Relaxed structures: P63/mmc Re(0001) on Fd-3m MgAl2O4(111)

8 cells of Re(0001) on 2 of MgAl2O4(111), with [11-20] along [1-10]; the film is strained by +3.6% and +3.6% in the plane and −2.3% along its normal. The learned potential PET-MAD placed the film on the substrate, for up to three pairs of terminations. DFT then relaxed up to 6 Å on each side of the interface, with the rest of the substrate held and the rest of the film rigid, and the same atoms of each slab alone.

The interface (Al32Mg16O64Re48), relaxed in r2SCAN+rVV10:
160
Lattice="-2.8502 4.9368 0 -8.5507 -4.9368 0 0 0 44.8" pbc="T T F"
Al -5.713 3.282 7.253
Mg -5.799 -3.348 7.632
Mg -2.748 1.707 7.707
O -2.879 -0.136 8.035
O -4.407 2.514 8.042
O -4.177 -2.411 8.054
O -7.181 -2.414 8.333
O -8.531 -0.075 8.336
O -9.865 -2.407 8.378
O -5.688 0.008 8.37
O -2.866 4.926 8.362
Al -8.509 -3.26 9.233
Al -9.927 -0.804 9.233
Al -7.168 -0.848 9.203
Al -4.369 -0.79 9.34
Al -5.72 1.55 9.342
Al -1.313 -0.759 9.367
O -2.849 -1.643 10.128
O -8.523 -1.63 10.312
O -4.382 0.762 10.412
O -7.317 -4.224 10.461
O -5.647 -1.461 10.473
O -1.308 0.702 10.467
O -6.938 0.78 10.475
O -2.896 3.453 10.468
Mg -5.743 -3.316 11.042
Mg -2.808 1.669 11.091
Al -8.542 -4.932 11.643
Al -5.72 -0.011 11.664
Mg -8.552 -1.647 12.204
Mg -2.849 -1.645 12.156
O -8.551 -3.468 12.885
O -10.129 -0.734 12.885
O -6.972 -0.734 12.885
O -4.429 -0.734 12.885
O -1.272 -0.734 12.885
O -5.7 1.469 12.885
O -5.7 -3.291 13.011
O -2.85 1.646 13.011
Al -7.126 -4.114 13.986
Al -5.7 -1.646 13.986
Al -7.126 0.823 13.986
Al -4.275 0.823 13.986
Al -1.425 0.823 13.986
Al -2.85 3.291 13.986
O -5.7 0 14.962
O 0 0 14.962
O -6.972 -2.557 15.088
O -4.429 -2.557 15.088
O -8.551 0.177 15.088
O -2.85 0.177 15.088
O -4.122 2.38 15.088
O -1.578 2.38 15.088
Mg -8.551 -1.646 15.732
Mg -2.85 -1.646 15.732
Al -5.7 -3.291 16.314
Al -2.85 1.646 16.314
Mg -5.7 0 16.895
Mg 0 0 16.895
O -6.972 -4.026 17.54
O -5.701 -1.823 17.54
O -7.279 0.911 17.54
O -4.122 0.911 17.54
O -1.578 0.911 17.54
O -2.85 3.114 17.54
O -8.551 -1.646 17.665
O -2.85 -1.646 17.665
Al -7.126 -2.468 18.641
Al -4.275 -2.468 18.641
Al -8.551 0 18.641
Al -2.85 0 18.641
Al -4.275 2.468 18.641
Al -1.425 2.468 18.641
O -5.7 -3.291 19.617
O -2.85 1.646 19.617
O -8.551 -3.114 19.742
O -9.823 -0.911 19.742
O -7.279 -0.911 19.742
O -4.122 -0.911 19.742
O -1.578 -0.911 19.742
O -5.7 1.822 19.742
Mg -5.702 -0.001 20.3
Mg -8.547 -4.935 20.465
Al -2.814 -1.625 20.931
Al -8.597 -1.673 20.979
Mg -5.73 -3.308 21.517
Mg -2.818 1.664 21.523
O -4.112 -2.374 22.12
O -7.315 -2.414 22.204
O -8.598 -0.192 22.204
O -2.812 -0.158 22.215
O -5.689 0.007 22.22
O -4.393 2.581 22.215
O -9.839 -2.389 22.321
O 0 0 22.448
Al -7.178 -0.853 23.154
Al -4.236 -0.84 23.164
Al -5.695 1.688 23.164
Al -8.552 -3.312 23.484
Al -9.994 -0.814 23.485
Al -1.401 -0.809 23.469
O -5.706 -1.482 24.175
O -6.986 0.735 24.177
O -2.893 -1.671 24.304
O -4.463 0.714 24.258
O -8.513 -1.624 24.404
O -7.22 -4.168 24.488
O -1.289 0.737 24.514
O -2.857 3.451 24.514
Mg -2.892 1.621 24.619
Mg -5.629 -3.25 24.762
Al -5.765 -0.039 25.199
Re -8.516 -1.625 26.75
Re -7.156 -4.131 26.812
Re -2.879 -1.662 26.819
Re -1.389 0.804 26.802
Re -2.849 3.331 26.802
Re -4.224 0.852 26.984
Re -5.71 -1.705 27.068
Re -7.181 0.844 27.067
Re -9.974 -2.467 28.85
Re -2.798 -0.004 28.92
Re -0.004 -0.002 28.884
Re -4.252 2.515 28.92
Re -7.203 -2.508 28.952
Re -4.213 -2.432 29.029
Re -8.624 -0.047 28.951
Re -5.673 0.016 29.023
Re -8.569 -1.656 31.216
Re -5.732 -1.666 31.208
Re -2.849 -1.645 31.224
Re -9.989 0.814 31.216
Re -7.159 0.805 31.209
Re -4.272 0.825 31.215
Re -1.433 0.825 31.203
Re -2.852 3.282 31.203
Re -7.144 -2.479 33.3
Re -4.294 -2.479 33.3
Re -8.569 -0.011 33.3
Re -5.719 -0.011 33.3
Re -2.869 -0.011 33.3
Re -0.019 -0.011 33.3
Re -4.294 2.458 33.3
Re -1.444 2.457 33.3
Re -8.569 -1.659 35.526
Re -5.719 -1.659 35.526
Re -9.995 0.809 35.526
Re -7.144 0.809 35.526
Re -4.294 0.809 35.526
Re -1.444 0.809 35.526
Re -5.719 3.278 35.526
Re -2.869 3.278 35.526
Re -7.148 -2.48 37.555
Re -4.298 -2.48 37.555
Re -8.573 -0.011 37.555
Re -5.723 -0.012 37.555
Re -2.873 -0.011 37.555
Re -0.023 -0.011 37.555
Re -4.298 2.457 37.555
Re -1.448 2.457 37.555

The strained slab of P63/mmc Re(0001) alone (Re48), relaxed in r2SCAN+rVV10:
48
Lattice="-2.8502 4.9368 0 -8.5507 -4.9368 0 0 0 24" pbc="T T F"
Re -8.532 -1.639 6.678
Re -5.681 -1.639 6.678
Re -9.957 0.83 6.678
Re -7.107 0.83 6.678
Re -4.256 0.83 6.678
Re -1.406 0.83 6.678
Re -5.681 3.298 6.678
Re -2.831 3.298 6.678
Re -9.953 -2.459 8.7
Re -7.103 -2.459 8.7
Re -11.378 0.009 8.7
Re -8.528 0.009 8.7
Re -5.677 0.009 8.7
Re -2.827 0.009 8.7
Re -7.102 2.477 8.7
Re -4.252 2.477 8.7
Re -8.542 -1.646 10.979
Re -5.692 -1.646 10.979
Re -9.967 0.823 10.979
Re -7.117 0.823 10.979
Re -4.267 0.823 10.979
Re -1.417 0.823 10.979
Re -5.692 3.291 10.979
Re -2.842 3.291 10.979
Re -9.973 -2.471 13.065
Re -7.123 -2.471 13.065
Re -11.398 -0.003 13.065
Re -8.548 -0.003 13.065
Re -5.697 -0.003 13.065
Re -2.847 -0.003 13.065
Re -7.122 2.465 13.065
Re -4.272 2.465 13.065
Re -8.548 -1.651 15.29
Re -5.697 -1.651 15.29
Re -9.973 0.817 15.29
Re -7.123 0.817 15.29
Re -4.272 0.817 15.29
Re -1.422 0.817 15.29
Re -5.697 3.285 15.29
Re -2.847 3.285 15.29
Re -7.126 -2.472 17.32
Re -8.552 -0.004 17.32
Re -5.701 -0.004 17.32
Re -2.851 -0.004 17.32
Re -7.126 2.465 17.32
Re -4.276 2.465 17.32
Re -1.426 2.465 17.32
Re -2.851 4.933 17.32
